Relaxed structures: Fm-3m NaBr(110) on P21/c La2SiO5(010)

8 cells of NaBr(110) on 3 of La2SiO5(010), with [3-3-2] along [10-1]; the film is strained by −2.1% and −3.8% in the plane and +2.4% along its normal. The learned potential PET-MAD placed the film on the substrate, for up to three pairs of terminations. DFT then relaxed up to 6 Å on each side of the interface, with the rest of the substrate held and the rest of the film rigid, and the same atoms of each slab alone.

The interface (72 Br, 60 La, 72 Na, 150 O and 30 Si atoms), relaxed in r2SCAN+rVV10:
384
Lattice="-9.9737 8.7938 0 -11.0614 -8.7938 0 0 0 51.2" pbc="T T F"
O -11.342 -5.055 6.857
O -14.304 3.738 6.857
O -7.292 3.738 6.857
O -11.243 -7.716 7.644
O -14.205 1.078 7.644
O -7.194 1.078 7.644
O -17.047 -0.986 7.654
O -10.035 -0.985 7.654
O -3.023 -0.985 7.654
La -19.175 -0.16 7.701
La -12.163 -0.16 7.701
La -5.152 -0.16 7.701
La -17.155 -3.314 7.904
La -10.143 -3.314 7.904
La -13.105 5.48 7.904
Si -11.441 -6.148 8.011
Si -14.403 2.646 8.011
Si -7.391 2.646 8.011
O -12.309 -2.496 8.089
O -5.297 -2.496 8.089
O -8.259 6.298 8.089
O -14.807 -3.371 8.441
O -7.795 -3.371 8.441
O -10.758 5.423 8.441
O -12.781 -6.171 9.01
O -15.743 2.623 9.01
O -8.732 2.623 9.01
O -10.255 -5.662 9.069
O -13.217 3.132 9.069
O -6.206 3.132 9.069
Si -13.518 -2.683 9.159
Si -6.507 -2.683 9.159
Si -9.469 6.111 9.159
La -15.876 0.142 9.336
La -8.865 0.142 9.336
La -1.853 0.142 9.336
O -18.239 0.94 9.458
O -11.228 0.94 9.458
O -4.216 0.94 9.458
O -13.724 -1.091 9.571
O -6.712 -1.091 9.571
O -9.674 7.703 9.571
La -7.965 -5.401 9.85
La -10.927 3.392 9.85
La -3.915 3.392 9.85
O -13.166 -3.58 10.459
O -6.154 -3.58 10.459
O -16.744 -3.54 10.495
O -9.732 -3.54 10.495
O -9.116 5.214 10.459
O -12.694 5.254 10.495
La -11.536 -5.396 11.217
La -14.498 3.397 11.217
La -7.487 3.397 11.217
O -11.727 -7.795 11.378
O -17.125 -1.027 11.354
O -10.114 -1.027 11.354
O -3.102 -1.027 11.354
La -19.46 0.075 11.401
La -12.448 0.075 11.401
La -5.437 0.075 11.401
O -14.689 0.999 11.378
O -7.677 0.999 11.378
O -9.344 -6.223 11.829
Si -16.951 -2.59 11.775
Si -9.94 -2.59 11.775
O -12.306 2.571 11.829
O -5.294 2.571 11.829
Si -12.902 6.204 11.775
O -13.881 -5.602 12.094
O -16.843 3.191 12.094
O -9.831 3.191 12.094
O -11.192 -3.204 12.633
O -4.18 -3.204 12.633
O -7.142 5.589 12.633
Si -8.147 -6.167 12.937
O -15.725 -2.575 12.883
O -8.713 -2.575 12.883
Si -11.109 2.627 12.937
Si -4.097 2.627 12.937
O -11.675 6.219 12.883
O -13.364 -0.994 13.301
O -6.352 -0.994 13.301
La -15.629 -0.101 13.288
La -8.617 -0.101 13.288
La -1.605 -0.101 13.288
O -17.923 1.05 13.346
O -10.912 1.05 13.346
O -3.9 1.05 13.346
O -9.314 7.8 13.301
La -13.528 -3.422 13.507
La -6.516 -3.422 13.507
La -9.478 5.372 13.507
O -11.891 -5.212 14.247
O -8.385 -5.212 14.208
O -14.853 3.582 14.247
O -11.347 3.582 14.208
O -7.841 3.582 14.247
O -4.335 3.582 14.208
La -17.033 -3.422 14.949
La -10.022 -3.422 14.949
La -12.984 5.372 14.949
O -11.456 -7.744 15.11
O -14.418 1.05 15.11
O -7.406 1.05 15.11
O -16.87 -0.994 15.155
O -9.858 -0.994 15.155
O -2.846 -0.994 15.155
La -19.135 -0.101 15.168
La -12.123 -0.101 15.168
La -5.111 -0.101 15.168
Si -11.652 -6.167 15.519
Si -14.614 2.627 15.519
Si -7.603 2.627 15.519
O -12.219 -2.575 15.573
O -5.208 -2.575 15.573
O -8.17 6.218 15.573
O -14.698 -3.204 15.823
O -7.686 -3.204 15.823
O -10.648 5.589 15.823
O -10.387 -5.59 16.384
O -13.349 3.204 16.384
O -6.337 3.204 16.384
O -12.865 -6.218 16.634
O -15.827 2.575 16.634
O -8.816 2.575 16.634
Si -13.432 -2.627 16.688
Si -6.421 -2.627 16.688
Si -9.383 6.167 16.688
La -15.924 0.101 17.038
La -8.912 0.101 17.038
La -1.9 0.101 17.038
O -13.629 -1.05 17.097
O -6.617 -1.05 17.097
O -18.189 0.994 17.052
O -11.177 0.994 17.052
O -4.165 0.994 17.052
O -9.579 7.744 17.097
La -8.051 -5.372 17.258
La -11.013 3.422 17.258
La -4.002 3.422 17.258
O -16.7 -3.582 17.998
O -13.194 -3.582 17.959
O -9.688 -3.582 17.998
O -6.182 -3.582 17.959
O -12.65 5.212 17.998
O -9.144 5.212 17.959
La -11.557 -5.372 18.7
La -14.519 3.422 18.7
La -7.507 3.422 18.7
O -11.721 -7.8 18.906
O -17.135 -1.05 18.86
O -10.123 -1.05 18.86
O -3.111 -1.05 18.86
La -19.43 0.101 18.919
La -12.418 0.101 18.919
La -5.406 0.101 18.919
O -14.683 0.994 18.906
O -7.671 0.994 18.906
O -9.36 -6.218 19.323
Si -16.938 -2.627 19.269
Si -9.926 -2.627 19.269
O -12.322 2.575 19.323
O -5.31 2.575 19.323
Si -12.888 6.167 19.269
O -13.893 -5.59 19.573
O -16.855 3.204 19.573
O -9.843 3.204 19.573
O -11.217 -3.169 20.11
O -4.19 -3.191 20.123
O -7.122 5.501 20.149
Si -8.13 -6.204 20.425
O -15.733 -2.564 20.38
O -8.722 -2.58 20.384
Si -11.109 2.622 20.431
Si -4.093 2.611 20.437
O -11.695 6.252 20.394
O -13.359 -1.016 20.824
O -6.362 -0.981 20.847
La -15.589 -0.089 20.816
La -1.608 -0.04 20.812
O -17.904 1.017 20.82
O -9.331 7.802 20.762
La -8.585 -0.071 20.885
O -3.921 1.047 20.868
O -10.915 1.074 20.914
La -13.558 -3.449 21.029
La -6.52 -3.406 21.008
La -9.517 5.428 20.987
O -11.809 -5.256 21.591
O -11.365 3.642 21.65
O -8.33 -5.278 21.728
O -4.32 3.599 21.681
O -14.852 3.609 21.77
La -10.093 -3.43 22.327
La -17.069 -3.397 22.403
O -8.457 3.559 22.388
La -13.036 5.473 22.425
O -11.331 -7.712 22.617
O -14.289 1.134 22.636
O -16.76 -1.02 22.71
O -2.811 -0.894 22.729
La -19.146 -0.102 22.726
O -7.344 1.138 22.662
O -9.821 -1.022 22.787
La -12.13 -0.193 22.8
La -5.153 -0.115 22.85
Si -11.59 -6.114 22.95
O -8.2 6.321 23.028
Si -14.463 2.722 23.062
O -7.824 -3.19 23.233
O -12.309 -2.717 23.2
O -5.292 -2.663 23.158
O -10.689 5.698 23.249
O -14.835 -3.229 23.322
Si -7.563 2.608 23.364
O -10.356 -5.409 23.766
O -13.174 3.42 23.796
O -6.196 3.379 23.779
O -12.922 -6.23 23.867
La -10.608 3.295 24.028
Si -6.59 -2.656 24.196
Si -13.601 -2.627 24.238
O -17.927 1.043 24.234
O -15.618 2.602 24.225
Si -9.415 6.226 24.158
La -7.982 -5.529 24.325
O -11.01 1.061 24.398
O -6.772 -1.07 24.488
O -13.776 -1.032 24.488
La -15.828 0.223 24.466
La -1.846 0.181 24.559
O -4.091 1.009 24.614
La -3.905 3.291 24.602
O -8.453 2.238 24.706
O -9.646 7.757 24.669
La -8.937 -0.088 24.751
O -9.109 5.185 25.323
O -6.598 -3.721 25.407
O -13.657 -3.527 25.573
Na -14.473 4.117 25.806
Br -3.273 -2.046 26.093
Na -12.236 1.002 26.395
Na -4.996 0.225 26.624
Na -8.313 3.504 26.572
Br -10.878 -1.39 26.83
Br -11.503 3.685 26.834
Na -9.024 7.131 26.885
Na -11.978 -4.019 27.025
Br -12.915 -6.707 27.162
Br -8.714 -6.663 27.151
Na -15.127 -2.628 27.201
Br -5.515 3.615 27.265
Br -14.848 0.291 27.392
Na -7.694 -3.918 27.495
Br -7.254 -1.189 27.567
Br -17.735 -1.854 28.884
Br -8.466 1.826 29.183
Br -10.489 7.771 29.235
Na -10.787 -6.92 29.257
Na -16.909 1.047 29.267
Br -15.833 3.774 29.288
Br -9.969 -4.01 29.385
Na -9.267 -1.089 29.436
Na -3.539 2.942 29.425
Br -13.722 -3.133 29.483
Na -5.273 -2.272 29.491
Br -4.385 0.328 29.496
Na -11.468 4.964 29.453
Na -13.062 -0.398 29.641
Br -12.275 2.211 29.747
Na -7.269 4.281 29.667
Na -6.426 0.9 31.409
Br -18.802 1.419 31.443
Na -8.585 7.491 31.437
Br -12.644 -6.347 31.51
Na -7.977 -4.611 31.455
Na -15.757 -2.446 31.537
Na -2.424 -0.291 31.482
Br -15.074 0.263 31.537
Br -13.278 5.786 31.539
Na -11.812 -3.61 31.593
Br -7.232 -1.843 31.556
Br -11.052 -0.843 31.622
Na -10.195 1.966 31.566
Na -14.157 3.028 31.59
Br -5.446 3.616 31.599
Br -9.375 4.757 31.551
Na -10.767 -6.843 33.682
Br -9.94 -4.095 33.682
Br -13.816 -2.995 33.682
Na -5.236 -2.446 33.682
Br -17.692 -1.896 33.682
Na -9.112 -1.347 33.682
Na -12.989 -0.247 33.682
Br -4.409 0.302 33.682
Na -16.865 0.852 33.682
Br -8.285 1.402 33.682
Br -12.161 2.501 33.682
Na -3.582 3.05 33.682
Br -16.037 3.6 33.682
Na -7.458 4.15 33.682
Na -11.334 5.249 33.682
Br -10.507 7.997 33.682
Br -12.705 -6.293 35.815
Na -8.002 -4.644 35.815
Na -11.878 -3.545 35.815
Na -15.754 -2.446 35.815
Br -7.174 -1.896 35.815
Br -11.051 -0.797 35.815
Na -2.471 -0.247 35.815
Br -14.927 0.302 35.815
Na -6.347 0.852 35.815
Br -18.803 1.401 35.815
Na -10.223 1.951 35.815
Na -14.099 3.05 35.815
Br -5.52 3.6 35.815
Br -9.396 4.699 35.815
Br -13.272 5.798 35.815
Na -8.569 7.447 35.815
Na -10.767 -6.843 37.947
Br -9.94 -4.095 37.947
Br -13.816 -2.995 37.947
Na -5.236 -2.446 37.947
Br -17.692 -1.896 37.947
Na -9.112 -1.347 37.947
Na -12.989 -0.247 37.947
Br -4.409 0.302 37.947
Na -16.865 0.852 37.947
Br -8.285 1.402 37.947
Br -12.161 2.501 37.947
Na -3.582 3.05 37.947
Br -16.037 3.6 37.947
Na -7.458 4.15 37.947
Na -11.334 5.249 37.947
Br -10.507 7.997 37.947
Na -8.005 -4.644 40.038
Na -11.881 -3.544 40.038
Na -15.757 -2.445 40.038
Na -2.474 -0.247 40.038
Na -6.35 0.853 40.038
Na -10.226 1.952 40.038
Na -14.102 3.051 40.038
Na -8.572 7.448 40.038
Br -12.703 -6.294 40.098
Br -7.173 -1.897 40.098
Br -11.049 -0.798 40.098
Br -14.925 0.301 40.098
Br -18.801 1.4 40.098
Br -5.518 3.599 40.098
Br -9.394 4.698 40.098
Br -13.27 5.797 40.098
Br -9.944 -4.093 42.165
Br -13.82 -2.994 42.165
Br -17.696 -1.895 42.165
Br -4.413 0.303 42.165
Br -8.289 1.403 42.165
Br -12.165 2.502 42.165
Br -16.041 3.601 42.165
Br -10.51 7.998 42.165
Na -10.762 -6.843 42.305
Na -5.231 -2.446 42.305
Na -9.108 -1.347 42.305
Na -12.984 -0.248 42.305
Na -16.86 0.851 42.305
Na -3.577 3.05 42.305
Na -7.453 4.149 42.305
Na -11.329 5.248 42.305
Na -8.009 -4.641 44.166
Na -11.885 -3.542 44.166
Na -15.761 -2.443 44.166
Na -2.478 -0.245 44.166
Na -6.355 0.855 44.166
Na -10.231 1.954 44.166
Na -14.107 3.053 44.166
Na -8.576 7.45 44.166
Br -12.701 -6.294 44.406
Br -7.171 -1.897 44.406
Br -11.047 -0.798 44.406
Br -14.923 0.301 44.406
Br -18.799 1.401 44.406
Br -5.516 3.599 44.406
Br -9.392 4.698 44.406
Br -13.268 5.797 44.406

The strained slab of Fm-3m NaBr(110) alone (72 Br and 72 Na atoms), relaxed in r2SCAN+rVV10:
144
Lattice="-9.9737 8.7938 0 -11.0614 -8.7938 0 0 0 30.24" pbc="T T F"
Br -12.693 -6.303 6.534
Br -7.161 -1.907 6.528
Br -11.037 -0.807 6.532
Br -14.912 0.29 6.533
Br -18.79 1.389 6.53
Br -5.507 3.592 6.533
Br -9.382 4.687 6.531
Br -13.258 5.789 6.531
Na -7.998 -4.65 6.766
Na -11.876 -3.552 6.77
Na -15.749 -2.453 6.77
Na -2.466 -0.254 6.769
Na -6.342 0.846 6.766
Na -10.218 1.942 6.769
Na -14.096 3.042 6.769
Na -8.563 7.438 6.768
Na -10.751 -6.854 8.631
Na -5.223 -2.455 8.625
Na -9.097 -1.356 8.631
Na -12.973 -0.258 8.634
Na -16.852 0.842 8.63
Na -3.571 3.042 8.634
Na -7.444 4.141 8.63
Na -11.322 5.24 8.631
Br -9.932 -4.103 8.769
Br -13.809 -3.003 8.773
Br -17.685 -1.904 8.772
Br -4.402 0.293 8.77
Br -8.277 1.391 8.771
Br -12.154 2.492 8.771
Br -16.03 3.591 8.769
Br -10.498 7.987 8.772
Br -12.693 -6.306 10.84
Br -7.162 -1.908 10.84
Br -11.038 -0.809 10.841
Br -14.914 0.293 10.841
Br -18.79 1.392 10.84
Br -5.508 3.589 10.841
Br -9.383 4.688 10.84
Br -13.26 5.788 10.84
Na -7.992 -4.653 10.894
Na -11.869 -3.555 10.895
Na -15.745 -2.453 10.896
Na -2.463 -0.257 10.895
Na -6.337 0.842 10.896
Na -10.213 1.942 10.896
Na -14.09 3.042 10.895
Na -8.56 7.438 10.896
Na -10.755 -6.852 12.988
Br -9.928 -4.104 12.988
Br -13.804 -3.005 12.988
Na -5.224 -2.455 12.988
Br -17.68 -1.906 12.988
Na -9.101 -1.356 12.988
Na -12.977 -0.257 12.988
Br -4.397 0.293 12.988
Na -16.853 0.842 12.988
Br -8.273 1.392 12.988
Br -12.149 2.491 12.988
Na -3.57 3.041 12.988
Br -16.025 3.59 12.988
Na -7.446 4.14 12.988
Na -11.322 5.239 12.988
Br -10.495 7.987 12.988
Br -12.693 -6.303 15.121
Na -7.99 -4.654 15.121
Na -11.866 -3.555 15.121
Na -15.742 -2.455 15.121
Br -7.163 -1.906 15.121
Br -11.039 -0.807 15.121
Na -2.459 -0.257 15.121
Br -14.915 0.293 15.121
Na -6.335 0.842 15.121
Br -18.791 1.392 15.121
Na -10.211 1.942 15.121
Na -14.087 3.041 15.121
Br -5.508 3.59 15.121
Br -9.384 4.69 15.121
Br -13.26 5.789 15.121
Na -8.557 7.438 15.121
Na -10.755 -6.852 17.254
Br -9.928 -4.104 17.254
Br -13.804 -3.005 17.254
Na -5.224 -2.455 17.254
Br -17.68 -1.906 17.254
Na -9.101 -1.356 17.254
Na -12.977 -0.257 17.254
Br -4.397 0.293 17.254
Na -16.853 0.842 17.254
Br -8.273 1.392 17.254
Br -12.149 2.491 17.254
Na -3.57 3.041 17.254
Br -16.025 3.59 17.254
Na -7.446 4.14 17.254
Na -11.322 5.239 17.254
Br -10.495 7.987 17.254
Na -7.993 -4.653 19.345
Na -11.869 -3.554 19.345
Na -15.745 -2.455 19.345
Na -2.462 -0.256 19.345
Na -6.338 0.843 19.345
Na -10.214 1.942 19.345
Na -14.09 3.042 19.345
Na -8.56 7.438 19.345
Br -12.692 -6.304 19.404
Br -7.161 -1.907 19.404
Br -11.037 -0.808 19.404
Br -14.913 0.292 19.404
Br -18.789 1.391 19.404
Br -5.506 3.589 19.404
Br -9.382 4.689 19.404
Br -13.258 5.788 19.404
Br -9.932 -4.103 21.472
Br -13.808 -3.004 21.472
Br -17.684 -1.904 21.472
Br -4.401 0.294 21.472
Br -8.277 1.393 21.472
Br -12.153 2.493 21.472
Br -16.029 3.592 21.472
Br -10.499 7.989 21.472
Na -10.75 -6.853 21.612
Na -5.22 -2.456 21.612
Na -9.096 -1.357 21.612
Na -12.972 -0.258 21.612
Na -16.848 0.842 21.612
Na -3.565 3.04 21.612
Na -7.441 4.139 21.612
Na -11.317 5.239 21.612
Na -7.997 -4.651 23.473
Na -11.873 -3.552 23.473
Na -15.749 -2.453 23.473
Na -2.467 -0.254 23.473
Na -6.343 0.845 23.473
Na -10.219 1.944 23.473
Na -14.095 3.044 23.473
Na -8.564 7.441 23.473
Br -12.689 -6.304 23.713
Br -7.159 -1.907 23.713
Br -11.035 -0.807 23.713
Br -14.911 0.292 23.713
Br -18.787 1.391 23.713
Br -5.504 3.59 23.713
Br -9.38 4.689 23.713
Br -13.256 5.788 23.713
